Relaxed structures: Imma Zn2SnO4(100) [spinel (110)] on F-43m GaN(110)

1 cell of Zn2SnO4(100) on 4 of GaN(110), with [010] along [1-10]; the film is strained by +3.9% and +2.0% in the plane and −2.6% along its normal. The learned potential PET-MAD placed the film on the substrate, for up to three pairs of terminations. DFT then relaxed up to 6 Å on each side of the interface, with the rest of the substrate held and the rest of the film rigid, and the same atoms of each slab alone.

The interface (48 Ga, 48 N, 64 O, 16 Sn and 32 Zn atoms), relaxed in r2SCAN+rVV10:
208
Lattice="6.359 0 0 0 8.993 0 0 0 56" pbc="T T F"
N 0.003 3.362 6.672
N 3.182 3.362 6.672
N 0.003 7.858 6.672
N 3.182 7.858 6.672
Ga 1.592 2.466 6.9
Ga 4.771 2.466 6.9
Ga 1.592 6.962 6.9
Ga 4.771 6.962 6.9
Ga 0.002 0.015 8.23
Ga 3.182 0.015 8.23
Ga 0.002 4.512 8.23
Ga 3.182 4.512 8.23
N 1.591 1.116 8.27
N 4.771 1.116 8.27
N 1.591 5.612 8.27
N 4.771 5.612 8.27
Ga 1.591 2.258 9.882
Ga 4.77 2.258 9.882
N 0.001 3.382 9.855
N 3.18 3.382 9.855
Ga 1.591 6.754 9.882
Ga 4.77 6.754 9.882
N 0.001 7.878 9.855
N 3.18 7.878 9.855
Ga 0 0 11.448
Ga 3.179 0 11.448
N 1.59 1.124 11.448
N 4.769 1.124 11.448
Ga 0 4.497 11.448
Ga 3.179 4.497 11.448
N 1.59 5.621 11.448
N 4.769 5.621 11.448
Ga 1.59 2.248 13.037
Ga 4.769 2.248 13.037
N 0 3.372 13.037
N 3.179 3.372 13.037
Ga 1.59 6.745 13.037
Ga 4.769 6.745 13.037
N 0 7.869 13.037
N 3.179 7.869 13.037
Ga 0 0 14.627
Ga 3.179 0 14.627
N 1.59 1.124 14.627
N 4.769 1.124 14.627
Ga 0 4.497 14.627
Ga 3.179 4.497 14.627
N 1.59 5.621 14.627
N 4.769 5.621 14.627
Ga 1.59 2.248 16.217
Ga 4.769 2.248 16.217
N 0 3.372 16.217
N 3.179 3.372 16.217
Ga 1.59 6.745 16.217
Ga 4.769 6.745 16.217
N 0 7.869 16.217
N 3.179 7.869 16.217
Ga 0 0 17.807
Ga 3.179 0 17.807
N 1.59 1.124 17.807
N 4.769 1.124 17.807
Ga 0 4.497 17.807
Ga 3.179 4.497 17.807
N 1.59 5.621 17.807
N 4.769 5.621 17.807
Ga 1.587 2.25 19.397
Ga 4.77 2.25 19.387
N 3.18 3.369 19.393
N 6.358 3.373 19.395
Ga 1.595 6.744 19.395
Ga 4.766 6.742 19.395
N 0.001 7.862 19.382
N 3.181 7.872 19.399
Ga 0.004 0.013 20.932
N 1.587 1.141 20.986
N 4.762 1.123 20.973
Ga 0.016 4.498 20.993
Ga 3.178 4.507 20.959
N 1.596 5.622 20.97
N 4.775 5.614 20.978
Ga 3.163 8.992 20.997
Ga 4.794 2.32 22.519
N 6.356 7.827 22.522
Ga 1.605 2.27 22.629
N 0.014 3.394 22.589
N 3.193 3.388 22.592
Ga 1.569 6.692 22.623
Ga 4.757 6.746 22.567
N 3.163 7.828 22.572
Ga 0.121 0.166 23.84
N 4.83 1.094 23.998
Ga 3.113 4.725 23.984
N 1.663 1.084 24.146
Ga 3.198 8.986 24.12
Ga 6.292 4.531 24.225
N 1.508 5.581 24.193
N 4.725 5.671 24.163
O 5.705 3.501 25.672
O 3.894 8.467 25.802
Zn 4.599 6.608 25.889
Sn 4.854 1.669 25.977
O 3.275 1.854 27.136
O 6.16 6.202 27.243
O 6.31 1.407 27.257
O 3.237 6.063 27.281
Zn 0.116 3.413 27.473
Zn 3.015 8.923 27.519
Sn 1.528 6.148 28.434
O 1.503 4.09 28.605
O 1.612 8.193 28.623
Zn 3.22 3.025 28.71
O 4.924 4.034 28.728
Sn 4.715 6.099 28.724
O 4.543 8.188 28.746
Zn 6.235 0.214 28.771
O 0.015 6.146 30.011
O 3.074 6.097 30.023
O 3.131 1.648 30.212
O 6.323 1.624 30.231
Zn 6.357 4.003 30.206
Zn 3.107 8.218 30.219
Sn 1.548 1.63 31.583
Sn 4.727 1.631 31.582
O 1.451 3.696 31.583
O 4.824 3.696 31.583
Zn 3.138 4.8 31.583
Zn 6.317 7.456 31.582
O 1.644 8.559 31.583
O 4.63 8.559 31.582
O 3.138 1.617 32.965
O 6.317 1.645 32.965
Zn 6.317 3.88 33.039
Zn 3.139 8.374 33.04
O 3.137 6.14 33.115
O 6.317 6.115 33.115
Zn 6.317 0.303 34.498
Zn 3.137 2.959 34.497
O 1.45 4.063 34.498
O 4.824 4.062 34.498
Sn 1.547 6.128 34.497
Sn 4.727 6.127 34.498
O 1.645 8.193 34.498
O 4.631 8.192 34.498
O 3.137 6.142 35.88
O 6.317 6.114 35.88
O 3.137 1.618 36.03
O 6.317 1.644 36.03
Zn 6.318 3.878 35.955
Zn 3.137 8.376 35.955
Sn 1.548 1.63 37.413
Sn 4.727 1.631 37.412
O 1.451 3.696 37.413
O 4.824 3.696 37.413
Zn 3.138 4.8 37.413
Zn 6.317 7.456 37.412
O 1.644 8.559 37.413
O 4.63 8.559 37.413
O 3.138 1.617 38.795
O 6.317 1.645 38.795
Zn 6.317 3.88 38.869
O 3.137 6.14 38.945
O 6.317 6.115 38.945
Zn 3.139 8.374 38.87
Zn 6.317 0.303 40.328
Zn 3.137 2.959 40.327
O 1.45 4.063 40.327
O 4.824 4.062 40.328
Sn 1.547 6.128 40.327
Sn 4.727 6.127 40.328
O 1.645 8.193 40.328
O 4.631 8.192 40.328
O 3.137 6.142 41.71
O 6.317 6.114 41.71
Zn 6.318 3.878 41.785
Zn 3.137 8.376 41.784
O 3.137 1.618 41.86
O 6.317 1.644 41.86
Sn 1.548 1.63 43.243
Sn 4.727 1.631 43.242
O 1.451 3.696 43.243
O 4.824 3.696 43.242
Zn 3.138 4.8 43.242
Zn 6.317 7.456 43.242
O 1.644 8.559 43.243
O 4.63 8.559 43.242
O 3.143 1.582 44.585
O 6.311 1.647 44.615
Zn 6.327 3.937 44.658
Zn 3.15 8.352 44.702
O 3.176 6.168 44.821
O 6.287 6.152 44.768
Zn 3.172 2.955 46.049
O 1.531 4.089 46.114
O 4.818 4.052 46.132
Sn 1.518 6.184 46.126
Zn 6.324 0.349 46.227
O 1.659 8.221 46.175
Sn 4.755 6.108 46.261
O 4.648 8.173 46.32
Zn 6.315 3.653 47.418
O 3.243 1.766 47.532
O 0.015 5.815 47.507
O 0.063 1.712 47.626
O 3.101 6.121 47.593
Zn 3.236 8.673 47.604
Zn 2.336 4.828 48.608
Sn 1.696 1.646 48.757
O 1.327 3.535 49.324
O 2.226 8.85 49.252

The strained slab of Imma Zn2SnO4(100) [spinel (110)] alone (64 O, 16 Sn and 32 Zn atoms), relaxed in r2SCAN+rVV10:
112
Lattice="6.359 0 0 0 8.993 0 0 0 38.4" pbc="T T F"
O 4.507 8.739 7.293
O 5.427 3.401 7.359
Sn 4.866 1.627 7.856
Zn 5.499 7.45 8.034
O 3.239 1.565 8.987
Zn 0.075 3.56 9.014
O 6.281 6.145 9.021
O 0.049 1.484 9.08
O 3.193 6.431 9.104
Zn 3.124 8.617 9.199
O 1.475 4.087 10.29
Sn 1.573 6.149 10.349
Zn 3.148 2.91 10.398
O 4.841 4.035 10.435
Sn 4.699 6.067 10.483
O 1.642 8.2 10.482
O 4.712 8.162 10.492
Zn 6.351 0.307 10.571
O 3.109 6.104 11.84
O 6.356 6.09 11.79
Zn 6.331 3.91 11.911
O 3.134 1.615 11.997
O 6.324 1.68 12.027
Zn 3.147 8.314 11.958
Sn 1.549 1.633 13.368
Sn 4.729 1.634 13.367
O 1.453 3.698 13.368
O 4.826 3.699 13.367
Zn 3.139 4.802 13.367
Zn 6.318 7.458 13.367
O 1.646 8.561 13.368
O 4.632 8.562 13.367
O 3.139 1.62 14.75
O 6.318 1.648 14.75
Zn 6.318 3.882 14.824
Zn 3.14 8.377 14.825
O 3.139 6.143 14.9
O 6.319 6.117 14.9
Zn 6.319 0.305 16.282
Zn 3.139 2.962 16.282
O 1.452 4.065 16.282
O 4.825 4.064 16.283
Sn 1.549 6.13 16.282
Sn 4.729 6.129 16.283
O 1.646 8.195 16.282
O 4.632 8.195 16.283
Zn 6.32 3.88 17.739
O 3.139 6.144 17.665
O 6.319 6.116 17.665
Zn 3.139 8.379 17.739
O 3.139 1.621 17.815
O 6.318 1.646 17.815
Sn 1.549 1.633 19.198
Sn 4.729 1.634 19.197
O 1.453 3.698 19.198
O 4.826 3.699 19.197
Zn 3.139 4.802 19.197
Zn 6.318 7.458 19.197
O 1.646 8.561 19.198
O 4.632 8.562 19.197
O 3.139 1.62 20.58
O 6.318 1.648 20.579
Zn 6.318 3.882 20.654
O 3.139 6.143 20.73
O 6.319 6.117 20.73
Zn 3.14 8.377 20.654
Zn 6.319 0.305 22.112
Zn 3.139 2.962 22.111
O 1.452 4.065 22.112
O 4.825 4.064 22.113
Sn 1.549 6.13 22.112
Sn 4.729 6.129 22.113
O 1.646 8.195 22.112
O 4.632 8.195 22.113
O 3.139 6.144 23.494
O 6.319 6.116 23.495
O 3.139 1.621 23.645
O 6.318 1.646 23.645
Zn 6.32 3.88 23.569
Zn 3.139 8.379 23.569
Sn 1.549 1.633 25.028
Sn 4.729 1.634 25.026
O 1.453 3.698 25.027
O 4.826 3.699 25.027
Zn 3.139 4.802 25.027
Zn 6.318 7.458 25.026
O 1.646 8.561 25.028
O 4.632 8.562 25.027
O 3.145 1.584 26.37
O 6.313 1.649 26.399
Zn 6.328 3.939 26.442
Zn 3.152 8.354 26.486
O 3.177 6.171 26.606
O 6.289 6.154 26.553
Zn 3.174 2.958 27.834
O 1.532 4.091 27.898
O 4.82 4.054 27.917
Sn 1.52 6.187 27.91
Zn 6.326 0.352 28.012
Sn 4.757 6.111 28.046
O 1.661 8.224 27.96
O 4.65 8.175 28.105
Zn 6.316 3.656 29.203
O 3.244 1.768 29.317
O 0.017 5.817 29.291
O 0.065 1.715 29.411
O 3.102 6.124 29.377
Zn 3.238 8.676 29.389
Zn 2.337 4.83 30.392
Sn 1.698 1.648 30.542
O 2.227 8.852 31.036
O 1.329 3.538 31.108

The interface (48 Ga, 48 N, 64 O, 16 Sn and 32 Zn atoms), relaxed in r2SCAN+rVV10:
208
Lattice="6.359 0 0 0 8.993 0 0 0 56" pbc="T T F"
N 0.003 3.362 6.818
N 3.182 3.362 6.818
N 0.003 7.858 6.818
N 3.182 7.858 6.818
Ga 1.592 2.466 7.046
Ga 4.771 2.466 7.046
Ga 1.592 6.962 7.046
Ga 4.771 6.962 7.046
Ga 0.002 0.015 8.376
Ga 3.182 0.015 8.376
N 1.591 1.116 8.416
N 4.771 1.116 8.416
Ga 0.002 4.512 8.376
Ga 3.182 4.512 8.376
N 1.591 5.612 8.416
N 4.771 5.612 8.416
Ga 1.591 2.258 10.028
Ga 4.77 2.258 10.028
N 0.001 3.382 10.001
N 3.18 3.382 10.001
Ga 1.591 6.754 10.028
Ga 4.77 6.754 10.028
N 0.001 7.878 10.001
N 3.18 7.878 10.001
Ga 0 0 11.594
Ga 3.179 0 11.594
N 1.59 1.124 11.594
N 4.769 1.124 11.594
Ga 0 4.497 11.594
Ga 3.179 4.497 11.594
N 1.59 5.621 11.594
N 4.769 5.621 11.594
Ga 1.59 2.248 13.184
Ga 4.769 2.248 13.184
N 0 3.372 13.184
N 3.179 3.372 13.184
Ga 1.59 6.745 13.184
Ga 4.769 6.745 13.184
N 0 7.869 13.184
N 3.179 7.869 13.184
Ga 0 0 14.773
Ga 3.179 0 14.773
N 1.59 1.124 14.773
N 4.769 1.124 14.773
Ga 0 4.497 14.773
Ga 3.179 4.497 14.773
N 1.59 5.621 14.773
N 4.769 5.621 14.773
Ga 1.59 2.248 16.363
Ga 4.769 2.248 16.363
N 0 3.372 16.363
N 3.179 3.372 16.363
Ga 1.59 6.745 16.363
Ga 4.769 6.745 16.363
N 0 7.869 16.363
N 3.179 7.869 16.363
Ga 0 0 17.953
Ga 3.179 0 17.953
N 1.59 1.124 17.953
N 4.769 1.124 17.953
Ga 0 4.497 17.953
Ga 3.179 4.497 17.953
N 1.59 5.621 17.953
N 4.769 5.621 17.953
Ga 1.588 2.258 19.543
Ga 4.769 2.258 19.543
N 3.178 3.363 19.545
N 6.358 3.374 19.549
Ga 1.595 6.73 19.541
Ga 4.761 6.729 19.542
N 3.178 7.873 19.547
N 6.358 7.854 19.511
Ga 6.356 0.024 21.038
Ga 3.177 0.035 21.105
N 1.604 5.589 21.103
N 4.75 5.59 21.103
N 1.581 1.152 21.155
N 4.773 1.152 21.155
Ga 3.177 4.454 21.162
Ga 6.357 4.489 21.153
N 6.355 7.765 22.53
Ga 1.623 6.709 22.705
Ga 4.727 6.709 22.706
N 3.176 7.913 22.708
Ga 1.574 2.292 22.786
Ga 4.779 2.292 22.784
N 3.176 3.356 22.822
N 6.355 3.384 22.796
Ga 6.358 8.952 23.909
Ga 3.176 0.18 24.14
Ga 6.351 4.753 24.277
N 1.584 5.702 24.268
N 4.76 5.702 24.269
N 1.485 1.017 24.383
N 4.87 1.015 24.382
Ga 3.172 4.725 24.354
Zn 6.34 1.723 25.815
O 6.342 3.749 25.973
O 3.163 3.775 26.02
Sn 1.592 3.927 27.34
Sn 4.731 3.927 27.341
O 1.427 1.834 27.37
O 4.891 1.835 27.372
O 1.618 5.925 27.488
O 4.702 5.925 27.489
Zn 3.159 1.079 27.718
Zn 6.34 6.783 27.78
O 3.16 3.792 28.73
O 6.34 3.867 28.744
Zn 3.16 6.245 28.68
Zn 6.338 1.722 28.838
O 6.338 8.411 28.896
O 3.159 8.454 28.88
O 1.478 1.47 30.285
O 4.84 1.47 30.286
Zn 3.159 2.603 30.317
Zn 6.338 5.215 30.262
O 1.666 6.367 30.285
O 4.65 6.367 30.286
Sn 1.567 8.409 30.289
Sn 4.75 8.41 30.29
Zn 6.339 1.675 31.732
Zn 3.158 6.17 31.732
O 3.158 8.405 31.657
O 6.338 8.432 31.658
O 3.158 3.935 31.808
O 6.338 3.91 31.807
Zn 3.158 0.754 33.19
O 1.472 1.858 33.19
O 4.845 1.857 33.19
Sn 1.569 3.923 33.191
Sn 4.748 3.922 33.189
O 1.665 5.988 33.191
O 4.651 5.987 33.19
Zn 6.338 7.091 33.189
Zn 6.337 1.674 34.647
O 3.158 3.936 34.573
O 6.337 3.908 34.572
Zn 3.16 6.172 34.647
O 3.158 8.406 34.722
O 6.338 8.431 34.722
O 1.471 1.491 36.105
O 4.845 1.491 36.106
Zn 3.158 2.594 36.104
Zn 6.338 5.25 36.105
O 1.666 6.354 36.105
O 4.652 6.354 36.105
Sn 1.568 8.419 36.104
Sn 4.748 8.42 36.106
O 3.158 8.405 37.487
O 6.338 8.432 37.488
Zn 6.339 1.675 37.562
O 3.158 3.935 37.637
O 6.338 3.91 37.637
Zn 3.158 6.17 37.562
Zn 3.158 0.754 39.02
O 1.472 1.858 39.02
O 4.845 1.857 39.02
Sn 1.569 3.923 39.021
Sn 4.748 3.922 39.019
O 1.665 5.988 39.021
O 4.651 5.987 39.02
Zn 6.338 7.091 39.019
O 3.158 3.936 40.403
O 6.337 3.908 40.402
Zn 6.337 1.674 40.477
Zn 3.16 6.172 40.477
O 3.158 8.406 40.552
O 6.338 8.431 40.552
O 1.471 1.491 41.935
O 4.845 1.491 41.936
Zn 3.158 2.594 41.934
Zn 6.338 5.25 41.935
O 1.666 6.354 41.935
O 4.652 6.354 41.935
Sn 1.568 8.419 41.934
Sn 4.748 8.42 41.936
O 3.158 8.405 43.317
O 6.338 8.432 43.317
Zn 6.339 1.675 43.392
Zn 3.158 6.17 43.392
O 3.158 3.935 43.467
O 6.338 3.91 43.467
O 1.471 1.859 44.846
O 4.842 1.858 44.845
Sn 1.572 3.91 44.839
Sn 4.745 3.909 44.838
O 1.651 5.981 44.849
O 4.663 5.981 44.848
Zn 3.158 0.701 44.894
Zn 6.338 7.151 44.857
O 3.159 3.929 46.221
O 6.337 3.93 46.23
Zn 3.159 6.319 46.212
Zn 6.34 1.689 46.439
O 6.338 8.353 46.419
O 3.158 8.364 46.451
Zn 3.158 2.302 47.331
Zn 6.338 5.474 47.423
O 1.519 1.498 47.695
O 4.797 1.497 47.692
O 1.669 6.239 47.791
O 4.647 6.24 47.792
Sn 1.52 8.487 47.914
Sn 4.797 8.488 47.914
Zn 3.159 6.301 48.966
O 6.337 8.257 49.138
O 3.159 8.201 49.169

The strained slab of Imma Zn2SnO4(100) [spinel (110)] alone (64 O, 16 Sn and 32 Zn atoms), relaxed in r2SCAN+rVV10:
112
Lattice="6.359 0 0 0 8.993 0 0 0 38.4" pbc="T T F"
O 3.151 3.74 7.626
O 6.331 3.674 7.597
Zn 6.331 1.756 7.779
Sn 1.607 3.951 8.853
Sn 4.695 3.951 8.852
O 1.457 1.724 8.974
O 4.846 1.724 8.974
O 1.608 5.952 9.072
O 4.696 5.952 9.072
Zn 3.151 0.973 9.367
Zn 6.331 6.759 9.465
O 3.151 3.814 10.344
O 6.331 3.839 10.321
Zn 3.152 6.161 10.323
Zn 6.33 1.791 10.548
O 3.151 8.4 10.536
O 6.33 8.397 10.547
O 1.478 1.451 11.913
O 4.824 1.451 11.913
Zn 3.151 2.622 11.912
Zn 6.33 5.159 11.874
O 1.653 6.329 11.914
O 4.648 6.329 11.914
Sn 1.558 8.377 11.927
Sn 4.744 8.378 11.927
O 3.151 8.376 13.295
O 6.331 8.403 13.295
Zn 6.332 1.646 13.37
O 3.151 3.906 13.445
O 6.33 3.88 13.445
Zn 3.151 6.141 13.37
Zn 3.151 0.724 14.828
O 1.465 1.828 14.828
O 4.838 1.828 14.828
Sn 1.561 3.894 14.828
Sn 4.741 3.893 14.827
O 1.658 5.959 14.828
O 4.644 5.958 14.828
Zn 6.33 7.061 14.827
O 3.151 3.907 16.21
O 6.33 3.879 16.21
Zn 6.33 1.644 16.285
Zn 3.152 6.143 16.285
O 3.151 8.377 16.36
O 6.33 8.402 16.36
O 1.464 1.462 17.742
O 4.837 1.462 17.743
Zn 3.151 2.565 17.742
Zn 6.33 5.221 17.743
O 1.658 6.324 17.742
O 4.644 6.325 17.743
Sn 1.561 8.389 17.742
Sn 4.741 8.39 17.743
O 3.151 8.376 19.125
O 6.331 8.403 19.125
Zn 6.332 1.646 19.2
Zn 3.151 6.141 19.2
O 3.151 3.906 19.275
O 6.33 3.88 19.275
Zn 3.151 0.724 20.658
O 1.465 1.828 20.658
O 4.838 1.828 20.657
Sn 1.561 3.894 20.658
Sn 4.741 3.893 20.657
O 1.658 5.959 20.658
O 4.644 5.958 20.657
Zn 6.33 7.061 20.657
O 3.151 3.907 22.04
O 6.33 3.879 22.04
Zn 6.33 1.644 22.114
Zn 3.152 6.143 22.115
O 3.151 8.377 22.19
O 6.33 8.402 22.19
O 1.464 1.462 23.572
O 4.837 1.462 23.573
Zn 3.151 2.565 23.572
Zn 6.33 5.221 23.573
O 1.658 6.324 23.572
O 4.644 6.325 23.573
Sn 1.561 8.389 23.572
Sn 4.741 8.39 23.573
Zn 6.332 1.646 25.03
Zn 3.151 6.141 25.029
O 3.151 8.376 24.955
O 6.331 8.403 24.955
O 3.151 3.906 25.105
O 6.33 3.88 25.105
Zn 3.151 0.672 26.531
O 1.464 1.829 26.483
O 4.835 1.828 26.483
Sn 1.565 3.881 26.477
Sn 4.738 3.88 26.476
O 1.644 5.952 26.487
O 4.656 5.952 26.485
Zn 6.33 7.121 26.495
Zn 3.151 6.289 27.85
O 3.151 3.9 27.859
O 6.33 3.9 27.868
Zn 6.333 1.66 28.077
O 3.151 8.334 28.088
O 6.331 8.323 28.056
Zn 3.151 2.273 28.968
Zn 6.33 5.445 29.061
O 1.512 1.469 29.333
O 4.79 1.468 29.329
O 1.662 6.21 29.429
O 4.64 6.211 29.429
Sn 1.512 8.458 29.552
Sn 4.79 8.458 29.552
Zn 3.151 6.272 30.604
O 3.151 8.172 30.807
O 6.33 8.228 30.776
